Crystal record: Zr2Br3ClI4 (P1)

This crystal was built from ZrBr2I2 (C2/c; itself a constructed crystal) by replacing 25% of the Br by Cl in an ordered pattern.

How was it computed?
VASP relaxed the cell in HSE06+D3, with PBE PAW potentials (Cl, Br, Zr_sv, I_GW), a 450 eV cutoff, Gaussian smearing of 0.02 eV, 25% exact exchange screened at 0.2 1/Å, and energies, forces and stresses corrected to twice the k-points along each axis by r2SCAN's change. A copy was also relaxed with r2SCAN+D3(BJ) (VASP).

Computing times, on virtual CPUs of a shared Intel Xeon server
Method | k-points | One run
HSE06+D3 (VASP) | 3×3×3 | 13 min on 16 CPUs
r2SCAN+D3(BJ) (VASP) | 4×4×4 | 4.6 min on 2 CPUs
r2SCAN0 (VASP) | 2×2×2 | 5.6 min on 6 CPUs
One run is the wall time to compute the 10-atom cell from scratch, at fixed geometry with those k-points, plus any analysis of its bands, orbitals and charges, which differs between methods. Semilocal runs correct the energies, forces and stresses of HSE06+D3 (VASP) for a coarse k-mesh, and a single run's time leaves them out.

Spin-orbit coupling is left out of the properties listed below, though the crystal holds I. The formation energy's elemental references include the Br2 molecule and the I2 molecule. HSE06+D3 (VASP): In tests on layered crystals, this functional mostly had a layer's own lattice within 1%, but put the layers 2 to 3% too far apart. The HSE06+D3 k-mesh is coarse, which can put its gap about 0.05 eV off.

Where are the atoms?
data_Zr2Br3ClI4
_symmetry_space_group_name_H-M 'P1'
_symmetry_Int_Tables_number 1
_cell_length_a 7.076
_cell_length_b 7.875
_cell_length_c 7.89
_cell_angle_alpha 61.98
_cell_angle_beta 89.41
_cell_angle_gamma 88.95
loop_
_atom_site_label
_atom_site_fract_x
_atom_site_fract_y
_atom_site_fract_z
Cl1 0.6132 0.466 0.766
Br1 0.3929 0.5187 0.2384
Br2 0.8868 0.2459 0.5176
Br3 0.1117 0.7584 0.4816
Zr1 0.747 0.1693 0.8341
Zr2 0.2505 0.8351 0.1649
I1 0.0757 0.237 0.0034
I2 0.9232 0.7672 0.9945
I3 0.4213 0.999 0.764
I4 0.5778 0.0034 0.2354

What is known of its stability?
At 0 K, the machine-learned potential PET-OMat-S+D3(BJ) finds no imaginary vibration in a supercell of 80 atoms.

What does the calculation predict?
Band gap (eV): HSE06+D3 gives 3.20, r2SCAN+D3(BJ) gives 2.37
Formation energy (eV/atom): r2SCAN+D3(BJ) gives −1.625
Volume per atom (Å³): HSE06+D3 gives 38.81, r2SCAN+D3(BJ) gives 36.38

In HSE06+D3 the gap is indirect; the valence edge is mainly I p. r2SCAN0 typically makes a semiconductor's gap 0.7 eV too wide. The hybrid r2SCAN0 in the program VASP disagrees on the band gap, giving 4.14 eV.